Relaxed structures from a DFT study of the gas-phase reaction HN(CH3)2 + cyclo[OSiH2OSiH2] → CH3N(CH3)SiH2OSiH2OH; second reactant: a molecular model of a siloxane ring of two Si, surface modeled: silica

They can include metastable forms and fragments. Learned potentials proposed many of the starting structures.

A free molecule (2 C, 11 H, 1 N, 2 O and 2 Si atoms, singlet), relaxed in ωB97X-D3(BJ):
18
pbc="F F F"
C -0.242 -1.976 -0.681
H -0.515 -2.204 0.367
H 0.394 -2.8 -1.051
H -1.165 -1.969 -1.28
N 0.446 -0.703 -0.798
C 1.695 -0.636 -0.06
H 1.543 -0.78 1.026
H 2.171 0.346 -0.202
H 2.399 -1.411 -0.413
Si -0.341 0.691 -1.382
H -1.249 0.298 -2.485
H 0.698 1.657 -1.814
O -1.286 1.455 -0.258
Si -1.286 1.351 1.371
H -1.497 -0.047 1.808
H -2.358 2.252 1.858
O 0.17 1.774 2.019
H 0.422 2.701 1.977

The reactants' complex (2 C, 11 H, 1 N, 2 O and 2 Si atoms, singlet), relaxed in ωB97X-D3(BJ):
18
pbc="F F F"
C -0.662 -1.755 -1.288
H -1.436 -2.069 -0.571
H -1.152 -1.232 -2.119
H -0.145 -2.65 -1.669
N 0.261 -0.841 -0.607
H 0.914 -0.445 -1.278
C 1.029 -1.512 0.454
H 1.584 -2.381 0.064
H 0.327 -1.854 1.228
H 1.723 -0.79 0.9
O -1.303 2.355 0.825
Si 0.234 2.88 1.032
H 0.649 3.088 2.443
H 0.611 4.076 0.235
O 0.834 1.46 0.385
Si -0.744 0.853 0.131
H -1.381 -0.118 1.063
H -1.342 0.935 -1.227
